Relaxed point defects in Bi2Sn2O7 (Cc)

Each is one defect in a periodic cell, named by the atoms that it adds and removes. Nearby atoms may have rearranged, and its site needn't be the most stable one. Unless it was free, the lattice is the bulk crystal's, which may come from another functional.

F in place of one O atom (Bi24FO83Sn24, charge +1), loosely relaxed in r2SCAN:
132
Lattice="6.6002 11.3448 -0.0012 6.6002 -11.3448 -0.0012 -4.5139 0 -12.3813" pbc="T T T"
Bi 2.447 -3.818 -12.376
Sn 5.37 -1.86 -12.361
Sn -1.223 1.932 -12.355
Sn 5.372 5.706 -12.358
Bi -4.126 -0.016 -12.241
O 3.38 -5.965 -12.072
O 3.374 1.604 -12.084
O 3.376 9.169 -12.057
O 3.349 -9.127 -11.989
O 3.352 -1.558 -11.992
O 3.353 6.005 -11.998
O 5.975 0.03 -11.861
O -0.631 -3.751 -11.844
O -0.627 3.815 -11.849
O 5.757 -5.328 -10.465
O -0.852 -1.546 -10.455
O 5.744 2.231 -10.463
O 1.668 -7.384 -10.408
O 1.665 0.184 -10.413
O 1.674 7.739 -10.412
O 5.552 -2.252 -10.346
O -1.052 1.533 -10.339
O 5.544 5.303 -10.345
O 8.892 -0.032 -10.052
O 2.239 -3.819 -9.994
O 2.249 3.747 -10.011
Bi -0.127 -3.477 -9.554
Bi 6.46 0.305 -9.567
Bi -0.122 4.089 -9.559
Sn 6.527 -3.775 -9.348
Sn -0.075 0.009 -9.344
Sn 6.523 3.785 -9.345
Bi 3.456 -2.075 -9.15
Bi 3.474 -9.61 -9.112
Bi 2.918 -5.793 -9.112
Bi 2.92 1.771 -9.107
Bi 3.454 5.487 -9.136
Bi 2.938 9.299 -9.111
O 4.493 -7.554 -8.462
O 4.504 0.02 -8.495
O 4.48 7.589 -8.464
O 4.759 -3.71 -8.271
O 0.748 -1.589 -8.32
O -1.838 0.085 -8.256
O 7.351 2.189 -8.32
O 4.757 3.852 -8.263
O 0.755 5.975 -8.32
O 0.908 -6.148 -8.195
O 7.52 -2.368 -8.201
O 0.91 1.411 -8.188
O 2.977 -5.29 -6.77
O 3.009 -2.309 -6.832
O 9.589 -1.521 -6.774
O 9.599 1.461 -6.814
O 2.973 2.28 -6.771
O 3.003 5.248 -6.817
O 0.323 -3.806 -6.599
O 6.931 -0.029 -6.605
O 0.316 3.755 -6.606
Sn 1.059 -1.891 -6.311
Sn 7.648 1.889 -6.302
Sn 1.054 5.668 -6.303
Bi 4.711 -7.522 -6.214
Sn 4.339 -3.803 -6.223
Sn 7.642 -1.927 -6.176
Bi 4.723 0.012 -6.232
Sn 1.033 1.857 -6.165
Sn 4.339 3.757 -6.213
Sn 7.633 5.639 -6.173
Bi 4.711 7.592 -6.213
Sn 4.343 11.317 -6.213
O 5.638 -5.384 -5.894
O -0.95 -1.602 -5.874
O 5.635 2.175 -5.884
O 5.618 -2.222 -5.822
O -0.987 1.558 -5.791
O 5.613 5.343 -5.802
O 8.231 -3.815 -5.66
O 1.67 -0.03 -5.665
O 8.229 3.75 -5.659
O 7.998 -6.021 -4.273
O 1.47 -2.234 -4.292
O 7.989 1.548 -4.268
O 3.934 -3.956 -4.219
O 7.794 -1.529 -4.158
O 10.503 -0.211 -4.229
O 1.195 2.271 -4.154
O 3.934 3.604 -4.211
O 7.808 6.028 -4.153
O 4.511 -7.54 -3.766
O 4.413 0 -3.817
O 4.472 7.639 -3.765
Bi 8.694 -4.087 -3.369
Bi 2.247 -0.328 -3.432
Bi 8.689 3.484 -3.374
Sn 2.183 -3.796 -3.156
Sn 8.769 -0.005 -3.159
Sn 2.18 3.778 -3.154
Bi 5.671 -9.201 -2.96
Bi 5.185 -5.518 -2.907
Bi 5.719 -1.731 -2.94
Bi 5.172 2.014 -2.926
Bi 5.706 5.842 -2.936
Bi 5.12 9.545 -2.935
O 6.714 -3.784 -2.285
F 0.166 -0.018 -2.271
O 6.697 3.757 -2.317
O 7.005 -7.614 -2.074
O 3.007 -2.189 -2.125
O 7.003 -0.078 -2.078
O 9.603 1.584 -2.133
O 3.008 5.371 -2.128
O 7.017 7.489 -2.078
O 3.17 -5.19 -2
O 9.733 -1.448 -2.016
O 3.162 2.365 -2
O 5.241 -9.004 -0.637
O 5.235 -6.036 -0.571
O 5.25 -1.464 -0.631
O 5.228 1.51 -0.584
O 5.258 6.088 -0.637
O 5.217 9.053 -0.589
O 9.168 -3.76 -0.397
O 2.567 0.026 -0.37
O 9.167 3.809 -0.41
Sn 3.307 -1.894 -0.101
Sn 9.9 1.892 -0.115
Sn 3.306 5.673 -0.11
Sn 6.587 -7.533 -0.021
Sn 6.59 0.023 -0.026
Bi 6.96 3.753 -0.005
Sn 6.591 7.585 -0.029

F in place of one O atom (Bi24FO83Sn24, charge -1), loosely relaxed in r2SCAN:
132
Lattice="6.6002 11.3448 -0.0012 6.6002 -11.3448 -0.0012 -4.5139 0 -12.3813" pbc="T T T"
Sn -1.22 -5.64 -12.358
Bi 2.451 -3.809 -12.373
Sn -1.207 1.929 -12.351
Sn 5.368 -1.856 -12.334
O 3.388 -5.955 -12.06
O 3.376 1.604 -12.075
O 3.388 9.157 -12.121
O 3.374 -9.107 -12.049
O 3.347 -1.558 -11.988
O 3.361 5.999 -11.989
O -0.621 -3.758 -11.837
O 5.964 0.033 -11.85
O -0.614 3.818 -11.843
O 1.679 -7.391 -10.39
O 5.747 -5.338 -10.448
O -0.844 -1.554 -10.442
O 1.665 0.186 -10.413
O 5.736 2.248 -10.446
O 1.663 7.718 -10.401
O 5.545 -2.258 -10.323
O -1.038 1.536 -10.338
O 5.552 5.306 -10.346
O 2.257 -3.831 -9.981
O 2.254 3.758 -9.974
O 8.738 -0.029 -9.663
Bi -0.118 -3.478 -9.538
Bi 6.455 0.302 -9.536
Bi -0.133 4.068 -9.539
Sn 6.524 -3.787 -9.337
Sn -0.077 0.012 -9.339
Sn 6.524 3.796 -9.338
Bi 3.41 -9.661 -9.109
Bi 2.945 -5.796 -9.078
Bi 3.441 -2.074 -9.105
Bi 2.93 1.77 -9.101
Bi 3.449 5.509 -9.121
Bi 2.908 9.358 -9.077
O 4.517 -7.519 -8.42
O 4.437 0.003 -8.412
O 4.541 7.546 -8.425
O 4.757 -3.733 -8.254
O 0.791 -1.58 -8.322
O -1.859 0.061 -8.277
O 7.325 2.205 -8.294
O 4.763 3.882 -8.251
O 0.746 5.962 -8.3
O 0.912 -6.143 -8.182
O 7.494 -2.388 -8.176
O 0.913 1.431 -8.198
O 2.975 -5.295 -6.758
O 3.005 -2.351 -6.82
O 9.557 -1.514 -6.775
O 9.586 1.467 -6.81
O 2.98 2.305 -6.778
O 3 5.262 -6.806
O 0.344 -3.8 -6.57
O 6.899 -0.025 -6.588
O 0.343 3.747 -6.556
Sn 1.072 -1.867 -6.283
Sn 7.628 1.883 -6.282
Sn 1.051 5.671 -6.28
Bi 4.735 -7.587 -6.188
Sn 4.346 -3.825 -6.204
Sn 7.61 -1.917 -6.161
Bi 4.645 0.022 -6.177
Sn 1.053 1.829 -6.155
Sn 4.342 3.773 -6.206
Sn 7.638 5.636 -6.156
Bi 4.733 7.611 -6.205
Sn 4.331 11.313 -6.22
O -0.97 -1.618 -6.02
O 5.646 -5.39 -5.859
O -0.998 1.578 -5.929
O 5.621 2.184 -5.86
O 5.593 -2.224 -5.796
O 1.828 -0.027 -5.769
O 5.624 5.343 -5.788
O 8.213 -3.804 -5.646
O 8.221 3.743 -5.643
O 1.43 -2.239 -4.263
O 10.457 -0.254 -4.251
O 7.996 1.54 -4.252
O 8.004 -5.997 -4.249
O 3.942 -3.972 -4.208
O 3.925 3.623 -4.214
O 7.775 -1.546 -4.138
O 1.217 2.273 -4.139
O 7.818 6.038 -4.143
F -0.101 -0.044 -4.045
O 4.555 -7.606 -3.726
O 4.412 0.038 -3.719
O 4.552 7.696 -3.731
Bi 8.705 -4.043 -3.363
Bi 2.031 -0.294 -3.289
Bi 8.738 3.46 -3.345
Sn 2.199 -3.789 -3.146
Sn 8.755 -0.025 -3.144
Sn 2.193 3.8 -3.141
Bi 5.776 -9.294 -2.875
Bi 5.202 -5.581 -2.911
Bi 5.643 -1.712 -2.925
Bi 5.171 2.008 -2.922
Bi 5.726 5.872 -2.933
Bi 5.166 9.606 -2.864
O 6.749 -3.809 -2.28
O 6.761 3.796 -2.278
O 7.029 -7.611 -2.053
O 3.04 -2.207 -2.118
O 6.986 -0.075 -2.072
O 9.604 1.561 -2.112
O 3.015 5.393 -2.112
O 7.035 7.485 -2.057
O 3.177 -5.212 -2.001
O 9.733 -1.426 -1.982
O 3.176 2.387 -1.995
O 5.239 -8.987 -0.581
O 5.245 -6.043 -0.567
O 5.261 -1.48 -0.613
O 5.25 1.527 -0.582
O 5.271 6.087 -0.618
O 5.202 9.032 -0.541
O 9.171 -3.756 -0.38
O 2.658 0.028 -0.391
O 9.174 3.807 -0.413
Bi 0.385 0.014 -0.214
Sn 3.306 -1.897 -0.09
Sn 9.902 1.893 -0.093
Sn 3.316 5.679 -0.096
Sn 6.603 -7.528 -0.001
Sn 6.59 0.026 -0.022
Bi 6.961 3.765 -0.003
Sn 6.6 7.591 -0.008

F in place of one O atom (Bi24FO83Sn24, charge -3), loosely relaxed in r2SCAN:
132
Lattice="6.6002 11.3448 -0.0012 6.6002 -11.3448 -0.0012 -4.5139 0 -12.3813" pbc="T T T"
Bi 2.43 -3.781 -12.373
Sn 5.362 -1.854 -12.36
Sn 5.356 5.721 -12.36
Sn -1.181 1.938 -12.347
O 3.397 -5.916 -11.987
O 3.341 -1.55 -11.989
O 3.356 1.618 -12.028
O 3.413 -9.026 -11.937
O 3.34 5.98 -11.947
O -0.558 -3.761 -11.836
O 5.918 0.042 -11.846
O -0.604 3.835 -11.832
O 3.494 8.965 -11.796
O 1.67 -7.385 -10.405
O 5.749 -5.316 -10.446
O -0.812 -1.537 -10.436
O 1.683 0.175 -10.403
O 5.728 2.244 -10.447
O 1.62 7.719 -10.429
O 5.53 -2.249 -10.337
O -1.014 1.533 -10.343
O 5.551 5.307 -10.347
O 2.228 3.729 -9.992
O 2.232 -3.787 -9.95
O 8.77 0.028 -9.903
Bi -0.147 -3.499 -9.552
Bi 6.495 0.288 -9.583
Bi -0.157 4.092 -9.532
Bi 2.93 9.301 -9.364
Sn 6.507 -3.763 -9.324
Sn -0.053 0.017 -9.324
Sn 6.527 3.791 -9.348
Bi 3.428 -9.642 -9.163
Bi 2.946 -5.783 -9.096
Bi 3.426 -2.06 -9.119
Bi 2.954 1.779 -9.122
Bi 3.452 5.505 -9.14
O 4.439 7.573 -8.587
O 4.473 -7.504 -8.482
O 4.468 0.006 -8.401
O 4.733 -3.735 -8.272
O 0.781 -1.567 -8.292
O -1.831 0.091 -8.279
O 7.351 2.207 -8.315
O 4.765 3.864 -8.263
O 0.746 5.981 -8.305
O 0.906 -6.142 -8.196
O 7.516 -2.349 -8.232
O 0.939 1.43 -8.193
O 2.964 -5.269 -6.774
O 3.026 -2.313 -6.824
O 9.635 -1.573 -6.784
O 9.601 1.481 -6.838
O 2.999 2.285 -6.786
O 2.995 5.236 -6.83
O 0.316 -3.794 -6.596
O 6.952 -0.019 -6.614
O 0.337 3.744 -6.565
Sn 1.077 -1.906 -6.279
Sn 7.65 1.906 -6.299
Sn 1.055 5.662 -6.291
Sn 4.353 -3.824 -6.208
Sn 7.679 -1.92 -6.209
Bi 4.735 -0.024 -6.211
Sn 1.066 1.858 -6.162
Sn 4.349 3.768 -6.206
Sn 7.623 5.647 -6.173
Bi 4.653 7.699 -6.196
Sn 4.318 11.313 -6.246
Bi 4.712 -7.609 -6.139
O 5.647 -5.401 -5.9
O 5.638 -2.23 -5.904
O -0.931 -1.565 -5.869
O 5.639 2.179 -5.885
O -0.956 1.517 -5.845
O 5.629 5.32 -5.811
O 8.252 -3.815 -5.691
O 1.671 -0.034 -5.668
O 8.257 3.757 -5.676
O 8.032 -5.995 -4.276
O 1.546 -2.252 -4.298
O 10.345 -0.211 -4.33
O 7.966 1.563 -4.276
O 3.989 -3.946 -4.212
O 7.773 -1.561 -4.182
O 1.345 2.231 -4.168
O 3.944 3.635 -4.2
O 7.834 6.049 -4.176
O 4.316 7.429 -3.981
O 4.292 -7.408 -3.892
O 4.267 0.023 -3.739
Bi 8.763 -4.023 -3.408
Bi 2.126 -0.255 -3.374
Bi 8.745 3.489 -3.347
Sn 8.693 -0.015 -3.175
Sn 2.235 -3.804 -3.145
Sn 2.177 3.813 -3.123
Bi 5.684 5.876 -2.969
Bi 5.238 -5.672 -2.888
Bi 5.562 -1.797 -2.856
Bi 5.181 2.039 -2.93
Bi 5.852 -9.628 -2.762
Bi 5.167 9.877 -2.834
O 6.588 3.777 -2.274
O 6.618 -3.736 -2.216
O 3.204 -2.285 -2.096
O 6.949 -0.073 -2.079
O 9.508 1.58 -2.097
O 3.061 5.404 -2.115
O 7.07 -7.38 -2.015
O 3.19 -5.241 -2.005
O 9.684 -1.391 -1.99
O 3.198 2.428 -1.969
O 7.116 7.332 -2.028
F 0.778 -1.438 -1.803
O 5.247 -1.453 -0.578
O 5.259 1.541 -0.57
O 5.267 6.097 -0.601
O 5.176 9.027 -0.561
O 5.238 -9.009 -0.519
O 5.212 -6.06 -0.544
O 9.153 -3.743 -0.396
O 2.628 0.044 -0.423
O 9.148 3.819 -0.414
Bi 0.34 0.325 -0.349
Sn 3.274 -1.893 -0.071
Sn 9.863 1.905 -0.098
Sn 3.311 5.7 -0.098
Sn 6.606 7.615 -0.052
Sn 6.619 -7.478 -0.02
Sn 6.597 0.04 -0.028
Bi 6.917 3.809 -0.009

F in place of one O atom (Bi24FO83Sn24, charge -2, atomic moments summing to 0.7 μB), loosely relaxed in r2SCAN:
132
Lattice="6.6002 11.3448 -0.0012 6.6002 -11.3448 -0.0012 -4.5139 0 -12.3813" pbc="T T T"
Sn -1.226 -5.632 -12.35
Bi 2.432 -3.797 -12.378
Sn 5.361 -1.862 -12.357
Sn -1.195 1.927 -12.355
O 3.392 -9.049 -11.959
O 3.389 -5.925 -12.03
O 3.344 -1.551 -11.986
O 3.365 1.613 -12.044
O 3.351 5.978 -11.96
O 5.947 0.032 -11.862
O -0.567 -3.756 -11.841
O -0.623 3.824 -11.833
O 3.482 8.963 -11.802
O 5.752 -5.316 -10.45
O 5.742 2.235 -10.454
O 1.671 -7.382 -10.4
O -0.823 -1.538 -10.435
O 1.681 0.179 -10.403
O -1.026 1.524 -10.35
O 1.624 7.722 -10.43
O 5.54 -2.247 -10.338
O 5.555 5.308 -10.338
O 2.228 -3.79 -9.968
O 8.779 0.014 -9.95
O 2.245 3.752 -9.985
Bi 6.506 0.28 -9.582
Bi -0.14 -3.49 -9.541
Bi -0.159 4.088 -9.543
Bi 2.932 9.309 -9.386
Sn 6.51 -3.765 -9.319
Sn -0.057 0.015 -9.326
Sn 6.526 3.785 -9.343
Bi 3.43 -9.658 -9.165
Bi 2.935 -5.784 -9.086
Bi 3.433 -2.056 -9.134
Bi 2.947 1.783 -9.112
Bi 3.449 5.495 -9.109
O 4.468 -7.51 -8.504
O 4.455 7.599 -8.516
O 4.468 0.009 -8.414
O 4.733 -3.73 -8.273
O 0.786 -1.571 -8.299
O -1.828 0.095 -8.268
O 7.348 2.198 -8.314
O 4.765 3.856 -8.256
O 0.749 5.98 -8.303
O 0.901 -6.148 -8.187
O 7.527 -2.349 -8.231
O 0.934 1.426 -8.19
O 2.956 -5.269 -6.768
O 3.029 -2.307 -6.821
O 9.594 1.469 -6.834
O 2.996 2.275 -6.774
O 2.988 5.218 -6.822
O 9.652 -1.58 -6.729
O 0.307 -3.789 -6.594
O 6.947 -0.027 -6.605
O 0.331 3.742 -6.57
Sn 1.083 -1.901 -6.285
Sn 7.647 1.897 -6.299
Sn 1.052 5.655 -6.286
Bi 4.703 -7.591 -6.179
Sn 4.35 -3.82 -6.216
Sn 7.68 -1.926 -6.209
Bi 4.732 -0.024 -6.22
Sn 1.059 1.852 -6.161
Sn 4.351 3.76 -6.203
Sn 7.607 5.65 -6.167
Bi 4.646 7.752 -6.207
Sn 4.325 11.324 -6.231
O 5.637 -5.404 -5.9
O 5.638 -2.235 -5.879
O -0.926 -1.564 -5.881
O 5.636 2.167 -5.876
O -0.96 1.528 -5.822
O 5.616 5.32 -5.777
O 8.246 -3.823 -5.682
O 1.666 -0.034 -5.654
O 8.237 3.755 -5.666
O 8.004 -5.998 -4.262
O 1.52 -2.248 -4.288
O 10.447 -0.176 -4.267
O 7.985 1.547 -4.278
O 3.974 -3.963 -4.213
O 7.823 -1.568 -4.18
O 1.288 2.247 -4.156
O 3.929 3.617 -4.204
O 7.825 6.037 -4.164
O 4.274 -7.366 -3.913
O 4.423 7.701 -3.831
O 4.3 0.018 -3.718
Bi 8.716 -3.99 -3.391
Bi 2.131 -0.262 -3.355
Bi 8.723 3.497 -3.369
Sn 8.733 -0.015 -3.172
Sn 2.217 -3.8 -3.148
Sn 2.179 3.811 -3.129
Bi 5.685 5.868 -2.969
Bi 5.187 -5.617 -2.935
Bi 5.169 2.036 -2.922
Bi 5.148 9.701 -2.861
Bi 5.835 -9.481 -2.831
Bi 5.6 -1.772 -2.847
O 6.591 3.826 -2.277
O 6.691 -3.735 -2.248
O 3.201 -2.277 -2.109
O 6.975 -0.075 -2.079
O 9.56 1.569 -2.104
O 3.028 5.401 -2.116
O 7.04 -7.558 -2.033
O 3.182 -5.224 -1.999
O 9.704 -1.426 -2.001
O 3.187 2.409 -1.982
O 7.094 7.352 -2.038
F 0.768 -1.429 -1.81
O 5.227 -6.05 -0.558
O 5.246 -1.446 -0.594
O 5.252 1.532 -0.577
O 5.271 6.071 -0.61
O 5.17 8.99 -0.602
O 5.244 -8.998 -0.536
O 9.156 -3.75 -0.388
O 2.598 0.038 -0.441
O 9.162 3.816 -0.411
Bi 0.291 0.324 -0.344
Sn 3.273 -1.885 -0.07
Sn 9.872 1.898 -0.103
Sn 3.313 5.692 -0.103
Sn 6.61 -7.483 -0.012
Sn 6.6 0.041 -0.025
Bi 6.936 3.813 -0.001
Sn 6.601 7.59 -0.048

F in place of one O atom (Bi24FO83Sn24, atomic moments summing to 0.7 μB), loosely relaxed in r2SCAN:
132
Lattice="6.6002 11.3448 -0.0012 6.6002 -11.3448 -0.0012 -4.5139 0 -12.3813" pbc="T T T"
Sn 2.085 -7.527 -12.37
Bi 2.446 -3.818 -12.361
Sn 5.38 5.7 -12.351
Sn 5.358 -1.858 -12.328
Sn -1.211 1.934 -12.343
O 3.389 -5.96 -12.052
O 3.371 1.603 -12.074
O 3.377 9.173 -12.092
O 3.358 -9.129 -12.012
O 3.341 -1.556 -11.974
O 3.36 6.001 -11.99
O -0.633 -3.758 -11.826
O 5.969 0.032 -11.845
O -0.623 3.82 -11.835
O 5.765 -5.327 -10.451
O 1.681 -7.396 -10.381
O -0.85 -1.554 -10.438
O 1.654 0.195 -10.412
O 5.733 2.231 -10.439
O 1.686 7.723 -10.39
O 5.553 -2.247 -10.319
O -1.049 1.544 -10.324
O 5.555 5.299 -10.34
O 8.843 -0.023 -10.065
O 2.246 -3.829 -9.978
O 2.247 3.757 -9.982
Bi 6.466 0.294 -9.559
Bi -0.128 -3.481 -9.539
Bi -0.124 4.083 -9.541
Sn 6.532 -3.776 -9.334
Sn -0.08 0.01 -9.334
Sn 6.526 3.784 -9.331
Bi 3.442 -9.63 -9.132
Bi 2.934 -5.789 -9.074
Bi 3.446 -2.076 -9.119
Bi 2.924 1.767 -9.104
Bi 3.447 5.495 -9.119
Bi 2.929 9.346 -9.11
O 4.478 0.014 -8.459
O 4.489 7.6 -8.452
O 4.498 -7.566 -8.441
O 4.76 -3.729 -8.259
O 0.781 -1.581 -8.318
O -1.861 0.066 -8.269
O 7.352 2.191 -8.304
O 0.758 5.974 -8.301
O 0.91 -6.149 -8.178
O 7.508 -2.359 -8.192
O 0.914 1.41 -8.179
O 4.764 3.868 -8.247
O 2.968 -5.284 -6.758
O 3.013 -2.334 -6.829
O 9.567 -1.511 -6.784
O 9.594 1.466 -6.806
O 2.982 2.292 -6.77
O 2.997 5.251 -6.806
O 0.332 -3.801 -6.584
O 6.92 -0.023 -6.581
O 0.332 3.748 -6.582
Sn 1.075 -1.878 -6.295
Sn 7.641 1.889 -6.286
Sn 1.05 5.669 -6.282
Bi 4.728 -7.583 -6.195
Sn 4.347 -3.819 -6.206
Sn 7.623 -1.919 -6.166
Bi 4.688 0.025 -6.205
Sn 4.343 3.767 -6.203
Sn 7.631 5.638 -6.155
Bi 4.723 7.616 -6.206
Sn 4.333 11.314 -6.211
Sn 1.052 1.842 -6.149
O -0.958 -1.61 -5.972
O 5.642 -5.393 -5.873
O -0.993 1.572 -5.872
O 5.631 2.184 -5.868
O 5.604 -2.224 -5.811
O 5.616 5.349 -5.787
O 8.221 -3.806 -5.652
O 1.791 -0.028 -5.712
O 8.223 3.748 -5.639
O 1.487 -2.251 -4.288
O 7.992 1.544 -4.25
O 7.998 -5.997 -4.249
O 3.952 -3.973 -4.204
O 10.443 -0.28 -4.247
O 3.934 3.619 -4.204
O 7.77 -1.548 -4.137
O 1.207 2.303 -4.144
O 7.812 6.04 -4.14
F -0.099 -0.05 -3.857
O 4.391 0.024 -3.773
O 4.531 7.689 -3.752
O 4.573 -7.613 -3.738
Bi 8.694 -4.047 -3.368
Bi 2.103 -0.313 -3.372
Bi 8.722 3.463 -3.348
Sn 2.203 -3.799 -3.139
Sn 8.746 -0.022 -3.141
Sn 2.195 3.806 -3.136
Bi 5.752 -9.246 -2.879
Bi 5.205 -5.56 -2.903
Bi 5.654 -1.719 -2.928
Bi 5.163 2.002 -2.922
Bi 5.721 5.869 -2.937
Bi 5.126 9.587 -2.864
O 6.727 -3.8 -2.282
O 6.742 3.773 -2.294
O 3.039 -2.215 -2.107
O 6.978 -0.074 -2.072
O 9.605 1.563 -2.114
O 3.017 5.398 -2.113
O 7.032 7.492 -2.057
O 7.033 -7.6 -2.038
O 3.181 -5.216 -1.995
O 9.709 -1.436 -1.974
O 3.169 2.388 -1.985
O 5.232 -8.977 -0.576
O 5.248 -6.033 -0.557
O 5.255 -1.477 -0.614
O 5.236 1.52 -0.578
O 5.271 6.083 -0.62
O 5.196 9.031 -0.524
O 9.163 -3.757 -0.371
O 9.168 3.806 -0.406
O 2.623 0.026 -0.341
Sn 3.309 -1.901 -0.086
Bi 0.403 -0.009 -0.062
Sn 9.896 1.892 -0.092
Sn 3.315 5.681 -0.095
Sn 6.584 0.025 -0.019
Bi 6.958 3.764 -0.001
Sn 6.595 7.586 -0.007

One O vacancy (Bi24O83Sn24, charge +2), loosely relaxed in r2SCAN:
131
Lattice="6.6002 11.3448 -0.0012 6.6002 -11.3448 -0.0012 -4.5139 0 -12.3813" pbc="T T T"
Sn 2.084 -7.526 -12.378
Bi 2.45 -3.816 -12.36
Bi -4.082 -0.008 -12.368
Sn 5.378 5.699 -12.352
Sn 5.367 -1.861 -12.348
Sn -1.205 1.945 -12.345
O 3.392 -5.962 -12.067
O 3.368 1.604 -12.092
O 3.377 9.191 -12.079
O 3.35 -9.146 -12.004
O 3.348 -1.558 -11.997
O 3.359 6.001 -11.995
O 5.982 0.031 -11.863
O -0.633 -3.756 -11.834
O -0.619 3.826 -11.837
O 5.773 -5.316 -10.464
O 5.739 2.225 -10.458
O 1.683 -7.396 -10.388
O -0.851 -1.552 -10.449
O 1.651 0.196 -10.425
O 1.698 7.744 -10.399
O 5.562 -2.243 -10.337
O 8.892 -0.016 -10.286
O -1.052 1.55 -10.325
O 5.552 5.297 -10.34
O 2.233 -3.823 -9.993
O 2.236 3.754 -10.002
Bi 6.466 0.303 -9.584
Bi -0.137 -3.481 -9.538
Bi -0.119 4.103 -9.547
Sn 6.537 -3.768 -9.341
Sn -0.078 0.008 -9.342
Sn 6.526 3.779 -9.34
Bi 3.49 -9.587 -9.127
Bi 2.92 -5.785 -9.075
Bi 3.46 -2.081 -9.139
Bi 2.915 1.769 -9.114
Bi 3.446 5.473 -9.116
Bi 2.95 9.301 -9.118
O 4.52 0.023 -8.478
O 4.481 -7.606 -8.434
O 4.444 7.646 -8.437
O 4.763 -3.713 -8.266
O 0.759 -1.59 -8.321
O -1.853 0.082 -8.268
O 7.357 2.179 -8.322
O 4.758 3.845 -8.256
O 0.761 5.978 -8.313
O 0.905 -6.151 -8.186
O 7.533 -2.359 -8.201
O 0.921 1.387 -8.168
O 2.956 -5.264 -6.765
O 3.024 -2.299 -6.834
O 9.597 -1.525 -6.771
O 9.611 1.473 -6.809
O 2.99 2.255 -6.764
O 2.986 5.222 -6.815
O 0.313 -3.8 -6.604
O 6.94 -0.029 -6.585
O 0.322 3.741 -6.604
Sn 1.075 -1.895 -6.312
Bi 4.721 0.019 -6.254
Sn 7.653 1.891 -6.302
Sn 1.044 5.663 -6.292
Bi 4.731 -7.584 -6.189
Sn 4.349 -3.81 -6.211
Sn 7.645 -1.929 -6.172
Sn 4.344 3.755 -6.207
Sn 7.618 5.64 -6.162
Bi 4.716 7.648 -6.192
Sn 4.341 11.319 -6.216
Sn 1.052 1.852 -6.15
O 5.631 -5.404 -5.893
O -0.931 -1.584 -5.882
O 5.637 2.168 -5.875
O 5.621 -2.222 -5.814
O -0.974 1.544 -5.78
O 5.601 5.354 -5.792
O 8.234 -3.818 -5.659
O 1.67 -0.038 -5.602
O 8.221 3.751 -5.648
O 7.979 -5.999 -4.253
O 1.5 -2.267 -4.303
O 7.993 1.543 -4.264
O 3.968 -3.968 -4.203
O 10.499 -0.237 -4.229
O 3.932 3.605 -4.205
O 7.797 -1.556 -4.143
O 1.199 2.292 -4.142
O 7.807 6.032 -4.143
O 4.591 -7.682 -3.709
O 4.164 -0.012 -3.744
O 4.557 7.796 -3.702
Bi 8.689 -4.047 -3.371
Bi 2.114 -0.362 -3.368
Bi 8.683 3.46 -3.362
Sn 8.759 -0.016 -3.16
Sn 2.214 -3.817 -3.148
Sn 2.186 3.806 -3.147
Bi 5.738 -9.233 -2.888
Bi 5.217 -5.567 -2.891
Bi 5.686 -1.754 -2.934
Bi 5.132 2.019 -2.928
Bi 5.723 5.891 -2.935
Bi 5.136 9.626 -2.867
O 6.697 -3.782 -2.32
O 6.679 3.762 -2.341
O 3.005 -2.186 -2.125
O 6.98 -0.087 -2.095
O 9.612 1.567 -2.133
O 3.01 5.402 -2.129
O 7.051 7.495 -2.062
O 7.022 -7.624 -2.048
O 3.197 -5.209 -1.997
O 9.756 -1.426 -2.001
O 3.161 2.4 -1.983
O 5.232 -8.98 -0.622
O 5.252 -6.029 -0.564
O 5.26 -1.487 -0.64
O 5.232 1.516 -0.595
O 5.275 6.086 -0.633
O 5.211 9.036 -0.582
O 9.162 -3.753 -0.396
O 2.612 0.031 -0.356
O 9.162 3.807 -0.419
Sn 3.319 -1.901 -0.095
Sn 9.891 1.893 -0.113
Sn 3.317 5.685 -0.11
Sn 6.587 0.024 -0.036
Bi 6.955 3.763 -0.014
Sn 6.605 7.585 -0.022
